Relaxed structures from a DFT study of these cases:
- Mg (P63/mmc)
- pseudomorphic Mg on W(100)

They can include metastable forms and reference structures, such as a clean host or a free molecule. Learned potentials proposed many of the starting structures, and made any amorphous part.

Whole layers (MgW10, net moment 0.7 μB), relaxed in r2SCAN+rVV10 with the first 2 atoms held:
11
Lattice="3.1616 0 0 0 3.1616 0 0 0 36.2" pbc="T T F"
W 0 0 2
W 1.581 1.581 3.581
W 0 0 5.152
W 1.581 1.581 6.735
W 0 0 8.308
W 1.581 1.581 9.892
W 0 0 11.47
W 1.581 1.581 13.042
W 0 0 14.638
W 1.581 1.581 16.123
Mg 0 0 17.895

Whole layers (MgW10), relaxed in PBEsol with the first 2 atoms held:
11
Lattice="3.1545 0 0 0 3.1545 0 0 0 36.1185" pbc="T T F"
W 0 0 1.996
W 1.577 1.577 3.573
W 0 0 5.137
W 1.577 1.577 6.717
W 0 0 8.287
W 1.577 1.577 9.866
W 0 0 11.443
W 1.577 1.577 13.011
W 0 0 14.602
W 1.577 1.577 16.081
Mg 0 0 17.858

Whole layers (MgW10), relaxed in rev-vdW-DF2 with the first 2 atoms held:
11
Lattice="3.172 0 0 0 3.172 0 0 0 36.3191" pbc="T T F"
W 0 0 2.007
W 1.586 1.586 3.593
W 0 0 5.168
W 1.586 1.586 6.756
W 0 0 8.335
W 1.586 1.586 9.922
W 0 0 11.51
W 1.586 1.586 13.084
W 0 0 14.687
W 1.586 1.586 16.175
Mg 0 0 17.959

Whole layers (MgW10), relaxed in RPBE with the first 2 atoms held:
11
Lattice="3.1975 0 0 0 3.1975 0 0 0 36.6112" pbc="T T F"
W 0 0 2.023
W 1.599 1.599 3.621
W 0 0 5.211
W 1.599 1.599 6.811
W 0 0 8.401
W 1.599 1.599 10.003
W 0 0 11.599
W 1.599 1.599 13.188
W 0 0 14.803
W 1.599 1.599 16.302
Mg 0 0 18.112

Whole layers (Mg2W10, net moment 0.7 μB), relaxed in r2SCAN+rVV10 with the first 2 atoms held:
12
Lattice="3.1616 0 0 0 3.1616 0 0 0 36.2" pbc="T T F"
W 0 0 2
W 1.581 1.581 3.581
W 0 0 5.152
W 1.581 1.581 6.737
W 0 0 8.31
W 1.581 1.581 9.895
W 0 0 11.473
W 1.581 1.581 13.044
W 0 0 14.644
W 1.581 1.581 16.115
Mg 0 0 17.89
Mg 1.581 1.581 19.985

Whole layers (Mg2W10), relaxed in PBEsol with the first 2 atoms held:
12
Lattice="3.1545 0 0 0 3.1545 0 0 0 36.1185" pbc="T T F"
W 0 0 1.996
W 1.577 1.577 3.573
W 0 0 5.135
W 1.577 1.577 6.718
W 0 0 8.287
W 1.577 1.577 9.866
W 0 0 11.441
W 1.577 1.577 13.01
W 0 0 14.603
W 1.577 1.577 16.073
Mg 0 0 17.857
Mg 1.577 1.577 19.972

Whole layers (Mg2W10), relaxed in rev-vdW-DF2 with the first 2 atoms held:
12
Lattice="3.172 0 0 0 3.172 0 0 0 36.3191" pbc="T T F"
W 0 0 2.007
W 1.586 1.586 3.593
W 0 0 5.166
W 1.586 1.586 6.757
W 0 0 8.334
W 1.586 1.586 9.92
W 0 0 11.506
W 1.586 1.586 13.082
W 0 0 14.686
W 1.586 1.586 16.165
Mg 0 0 17.955
Mg 1.586 1.586 20.091

Whole layers (Mg2W10), relaxed in RPBE with the first 2 atoms held:
12
Lattice="3.1975 0 0 0 3.1975 0 0 0 36.6112" pbc="T T F"
W 0 0 2.023
W 1.599 1.599 3.621
W 0 0 5.209
W 1.599 1.599 6.811
W 0 0 8.4
W 1.599 1.599 10.001
W 0 0 11.598
W 1.599 1.599 13.185
W 0 0 14.803
W 1.599 1.599 16.291
Mg 0 0 18.113
Mg 1.599 1.599 20.284

Whole layers (Mg3W10, net moment 0.8 μB), relaxed in r2SCAN+rVV10 with the first 2 atoms held:
13
Lattice="3.1616 0 0 0 3.1616 0 0 0 36.2" pbc="T T F"
W 0 0 2
W 1.581 1.581 3.581
W 0 0 5.151
W 1.581 1.581 6.737
W 0 0 8.31
W 1.581 1.581 9.895
W 0 0 11.474
W 1.581 1.581 13.042
W 0 0 14.644
W 1.581 1.581 16.114
Mg 0 0 17.882
Mg 1.581 1.581 19.985
Mg 0 0 22.167

Whole layers (Mg3W10), relaxed in PBEsol with the first 2 atoms held:
13
Lattice="3.1545 0 0 0 3.1545 0 0 0 36.1185" pbc="T T F"
W 0 0 1.995
W 1.577 1.577 3.573
W 0 0 5.135
W 1.577 1.577 6.719
W 0 0 8.288
W 1.577 1.577 9.868
W 0 0 11.444
W 1.577 1.577 13.011
W 0 0 14.607
W 1.577 1.577 16.074
Mg 0 0 17.854
Mg 1.577 1.577 19.986
Mg 0 0 22.186

Whole layers (Mg3W10), relaxed in rev-vdW-DF2 with the first 2 atoms held:
13
Lattice="3.172 0 0 0 3.172 0 0 0 36.3191" pbc="T T F"
W 0 0 2.007
W 1.586 1.586 3.593
W 0 0 5.166
W 1.586 1.586 6.757
W 0 0 8.335
W 1.586 1.586 9.924
W 0 0 11.509
W 1.586 1.586 13.083
W 0 0 14.69
W 1.586 1.586 16.166
Mg 0 0 17.954
Mg 1.586 1.586 20.095
Mg 0 0 22.316

Whole layers (Mg3W10), relaxed in RPBE with the first 2 atoms held:
13
Lattice="3.1975 0 0 0 3.1975 0 0 0 36.6112" pbc="T T F"
W 0 0 2.023
W 1.599 1.599 3.621
W 0 0 5.209
W 1.599 1.599 6.812
W 0 0 8.401
W 1.599 1.599 10.004
W 0 0 11.6
W 1.599 1.599 13.187
W 0 0 14.807
W 1.599 1.599 16.292
Mg 0 0 18.113
Mg 1.599 1.599 20.307
Mg 0 0 22.554

Whole layers (MgW10, net moment 0.8 μB), relaxed in r2SCAN+rVV10 with the first 2 atoms held:
11
Lattice="3.1616 0 0 0 3.1616 0 0 0 36.2" pbc="T T F"
W 0 0 2
W 1.581 1.581 3.581
W 0 0 5.155
W 1.581 1.581 6.736
W 0 0 8.309
W 1.581 1.581 9.897
W 0 0 11.455
W 1.581 1.581 13.078
W 0 0 14.548
Mg 1.581 1.581 16.184
W 0 0 17.791

Whole layers (MgW10), relaxed in PBEsol with the first 2 atoms held:
11
Lattice="3.1545 0 0 0 3.1545 0 0 0 36.1185" pbc="T T F"
W 0 0 1.996
W 1.577 1.577 3.573
W 0 0 5.138
W 1.577 1.577 6.719
W 0 0 8.288
W 1.577 1.577 9.872
W 0 0 11.429
W 1.577 1.577 13.047
W 0 0 14.511
Mg 1.577 1.577 16.184
W 0 0 17.812

Whole layers (MgW10), relaxed in rev-vdW-DF2 with the first 2 atoms held:
11
Lattice="3.172 0 0 0 3.172 0 0 0 36.3191" pbc="T T F"
W 0 0 2.007
W 1.586 1.586 3.593
W 0 0 5.168
W 1.586 1.586 6.758
W 0 0 8.334
W 1.586 1.586 9.928
W 0 0 11.492
W 1.586 1.586 13.12
W 0 0 14.589
Mg 1.586 1.586 16.27
W 0 0 17.906

Whole layers (MgW10), relaxed in RPBE with the first 2 atoms held:
11
Lattice="3.1975 0 0 0 3.1975 0 0 0 36.6112" pbc="T T F"
W 0 0 2.023
W 1.599 1.599 3.621
W 0 0 5.214
W 1.599 1.599 6.813
W 0 0 8.403
W 1.599 1.599 10.009
W 0 0 11.584
W 1.599 1.599 13.227
W 0 0 14.701
Mg 1.599 1.599 16.435
W 0 0 18.118
